Relaxed structures from a DFT study of the etch step NF3(g) → F (on 2 Mo) + NF2 (near the surface, with no covalent bond to it) (NF3 breaking its N-F bond) on monolayer MoS2, with one top S in 16 missing

They can include metastable forms, forms that only their symmetry keeps from distorting, and reference structures, such as a clean host or a free molecule. Many lattices were held, and may come from another functional. Learned potentials proposed many of the starting structures, and made any amorphous part.

A slab (3 F, 16 Mo, 1 N and 31 S atoms), relaxed in r2SCAN+rVV10 with the first atom held:
51
Lattice="12.6927 0 0 -6.3464 10.9922 0 0 0 20" pbc="T T F"
S 1.587 0.916 6.052
S 6.33 9.176 6
S 4.747 0.935 6.105
S 7.912 0.935 6.104
S 11.074 0.916 6.052
S -0.016 3.68 6.078
S 3.167 3.676 6.094
S 6.33 3.676 6.105
S 9.493 3.676 6.093
S -1.606 6.431 6.079
S 1.572 6.431 6.079
S 4.766 6.423 6.054
S 7.893 6.424 6.053
S -3.197 9.2 6.053
S -0.018 9.188 6.094
S 3.163 9.198 6.053
Mo -0.016 1.817 7.608
Mo 3.151 1.838 7.647
Mo 9.509 1.838 7.646
Mo -1.607 4.594 7.635
Mo 1.575 4.595 7.636
Mo 4.751 4.607 7.648
Mo 7.91 4.607 7.646
Mo -3.218 7.361 7.608
Mo -0.017 7.35 7.636
Mo 3.184 7.36 7.61
Mo 6.33 7.4 7.568
Mo -4.825 10.065 7.568
Mo -1.616 10.094 7.647
Mo 1.582 10.093 7.647
Mo 4.792 10.064 7.568
Mo 6.33 1.849 7.664
S 1.524 0.86 9.163
S 4.731 0.926 9.212
S 7.929 0.926 9.211
S 11.137 0.859 9.162
S -0.016 3.658 9.175
S 3.153 3.683 9.2
S 6.331 3.695 9.213
S 9.508 3.683 9.199
S -1.623 6.44 9.174
S 1.589 6.44 9.176
S 4.784 6.506 9.165
S 7.876 6.504 9.161
S -3.278 9.173 9.164
S -0.017 9.172 9.2
S 3.244 9.173 9.164
F 6.349 9.24 10.995
F 7.496 7.944 12.266
N 6.796 9.133 12.311
F -4.874 10.061 12.329

A slab (3 F, 16 Mo, 1 N and 31 S atoms), relaxed in r2SCAN+rVV10 with the first atom held:
51
Lattice="12.6927 0 0 -6.3464 10.9922 0 0 0 20" pbc="T T F"
S 1.587 0.916 6.052
S 11.07 0.835 6.137
S 4.764 0.871 6.117
S 7.925 0.866 6.143
S -0.025 3.61 6.124
S 3.168 3.629 6.114
S 6.34 3.614 6.142
S -1.607 6.35 6.125
S 1.573 6.36 6.119
S 4.767 6.358 6.121
S 7.884 6.355 6.136
S -3.133 9.092 6.054
S 0.005 9.106 6.117
S 3.169 9.126 6.123
S 6.341 9.113 6.119
S 9.495 3.605 6.15
Mo -4.705 10.063 7.533
Mo -0.015 1.761 7.664
Mo 3.159 1.79 7.653
Mo 6.335 1.78 7.691
Mo 9.508 1.768 7.707
Mo -1.604 4.525 7.688
Mo 1.573 4.526 7.672
Mo 4.744 4.53 7.687
Mo 7.911 4.535 7.706
Mo -3.203 7.283 7.665
Mo -0.015 7.276 7.674
Mo 3.167 7.279 7.669
Mo 6.311 7.29 7.679
Mo -1.593 10.017 7.657
Mo 1.574 10.02 7.691
Mo 4.748 9.997 7.681
F 6.097 8.97 8.991
S 1.568 0.812 9.183
S 11.121 0.827 9.238
S 4.732 0.856 9.219
S -0.01 3.595 9.226
S 3.15 3.602 9.23
S -1.613 6.369 9.227
S 1.575 6.36 9.225
S 4.744 6.367 9.233
S 7.902 6.403 9.237
S -3.241 9.128 9.188
S -0.027 9.102 9.233
S 3.168 9.1 9.236
S 7.914 0.857 9.254
S 6.325 3.61 9.252
S 9.508 3.612 9.253
F 6.743 10.066 11.666
F 6.095 8.042 11.791
N 5.618 9.314 11.784

A slab (3 F, 16 Mo, 1 N and 31 S atoms), relaxed in r2SCAN+rVV10 with the first atom held:
51
Lattice="12.6927 0 0 -6.3464 10.9922 0 0 0 20" pbc="T T F"
S 1.587 0.916 6.052
S 6.331 9.177 6.001
S 4.749 0.936 6.101
S 7.913 0.936 6.101
S 11.076 0.916 6.051
S -0.015 3.679 6.074
S 3.17 3.676 6.09
S 6.332 3.678 6.102
S 9.493 3.677 6.089
S -1.604 6.433 6.074
S 1.575 6.432 6.075
S 4.769 6.424 6.053
S 7.894 6.425 6.053
S -3.196 9.201 6.051
S -0.015 9.19 6.09
S 3.166 9.2 6.051
Mo -0.015 1.819 7.608
Mo 3.154 1.839 7.643
Mo 9.51 1.839 7.642
Mo -1.607 4.596 7.629
Mo 1.578 4.596 7.63
Mo 4.752 4.607 7.646
Mo 7.912 4.608 7.645
Mo -3.215 7.362 7.607
Mo -0.014 7.351 7.632
Mo 3.186 7.361 7.607
Mo 6.332 7.401 7.57
Mo -4.823 10.065 7.569
Mo -1.614 10.095 7.644
Mo 1.584 10.094 7.643
Mo 4.793 10.066 7.568
Mo 6.332 1.85 7.661
S 1.527 0.861 9.16
S 4.734 0.928 9.208
S 7.93 0.927 9.208
S 11.136 0.861 9.16
S -0.016 3.666 9.166
S 3.153 3.683 9.197
S 6.332 3.694 9.21
S 9.511 3.683 9.197
S -1.62 6.44 9.17
S 1.591 6.44 9.171
S 4.783 6.505 9.163
S 7.88 6.506 9.162
S -3.273 9.173 9.162
S -0.014 9.173 9.196
S 3.244 9.173 9.162
N 0.03 1.908 11.864
F 1.105 2.631 12.35
F -1.04 2.578 12.432
F 0.088 0.762 12.636

A slab (3 F, 16 Mo, 1 N and 31 S atoms), relaxed in r2SCAN+rVV10 with the first atom held:
51
Lattice="12.6927 0 0 -6.3464 10.9922 0 0 0 20" pbc="T T F"
S 1.587 0.916 6.052
S 6.331 9.176 6.001
S 4.749 0.935 6.103
S 7.914 0.936 6.104
S 11.075 0.916 6.055
S -0.017 3.679 6.079
S 3.168 3.675 6.092
S 6.333 3.676 6.105
S 9.493 3.675 6.096
S -1.606 6.43 6.08
S 1.572 6.429 6.078
S 4.768 6.423 6.053
S 7.894 6.424 6.057
S -3.196 9.198 6.053
S -0.017 9.187 6.092
S 3.164 9.198 6.051
Mo -0.015 1.817 7.609
Mo 3.153 1.838 7.645
Mo 9.51 1.837 7.649
Mo -1.607 4.594 7.637
Mo 1.576 4.594 7.635
Mo 4.751 4.606 7.646
Mo -0.016 7.349 7.635
Mo -3.216 7.361 7.611
Mo 3.184 7.359 7.607
Mo 6.33 7.401 7.571
Mo -4.823 10.065 7.568
Mo -1.613 10.094 7.645
Mo 1.583 10.093 7.645
Mo 4.793 10.063 7.569
Mo 6.331 1.848 7.664
Mo 7.91 4.607 7.65
S 1.527 0.86 9.162
S 4.732 0.925 9.211
S 7.929 0.924 9.211
S 11.14 0.856 9.165
S -0.014 3.658 9.175
S 3.154 3.682 9.198
S 6.33 3.693 9.212
S 9.509 3.682 9.202
S -1.621 6.44 9.176
S 1.592 6.44 9.174
S 4.782 6.504 9.163
S 7.876 6.509 9.167
S -3.272 9.176 9.162
S -0.015 9.172 9.198
S 3.242 9.171 9.161
N 6.8 9.366 11.433
F 5.567 8.768 11.639
F 7.628 8.569 12.202
F -5.998 10.501 12.216

A slab (3 F, 16 Mo, 1 N and 31 S atoms), relaxed in r2SCAN+rVV10 with the first atom held:
51
Lattice="12.6927 0 0 -6.3464 10.9922 0 0 0 20" pbc="T T F"
S 1.587 0.916 6.052
S 11.074 0.918 6.049
S 3.163 9.2 6.048
S 6.33 9.177 6
S 4.746 0.936 6.101
S 7.91 0.938 6.099
S -0.016 3.681 6.077
S 3.168 3.676 6.093
S 6.329 3.679 6.102
S 9.492 3.678 6.089
S -1.606 6.432 6.077
S 1.573 6.431 6.077
S 4.768 6.425 6.054
S 7.893 6.425 6.053
S -3.198 9.2 6.052
S -0.018 9.189 6.088
Mo -0.017 1.818 7.606
Mo 3.151 1.839 7.646
Mo 9.508 1.839 7.642
Mo -1.608 4.595 7.633
Mo 1.576 4.595 7.634
Mo 4.751 4.609 7.647
Mo 7.91 4.607 7.645
Mo -3.217 7.361 7.608
Mo -0.016 7.351 7.633
Mo 3.184 7.363 7.607
Mo 6.33 7.403 7.57
Mo -4.826 10.066 7.569
Mo -1.615 10.095 7.644
Mo 1.581 10.095 7.641
Mo 4.79 10.067 7.565
Mo 6.329 1.85 7.66
S 1.522 0.86 9.164
S 4.733 0.927 9.209
S 7.928 0.927 9.206
S 11.134 0.862 9.158
S -0.016 3.66 9.172
S 3.153 3.684 9.199
S 6.33 3.694 9.21
S 9.507 3.683 9.197
S -1.621 6.44 9.172
S 1.59 6.442 9.173
S 4.782 6.509 9.165
S 7.878 6.504 9.162
S -3.273 9.175 9.161
S -0.015 9.174 9.196
S 3.24 9.176 9.158
N 6.82 8.927 11.466
F 5.573 9.525 11.546
F 6.651 7.82 12.276
F -5.115 9.755 12.274
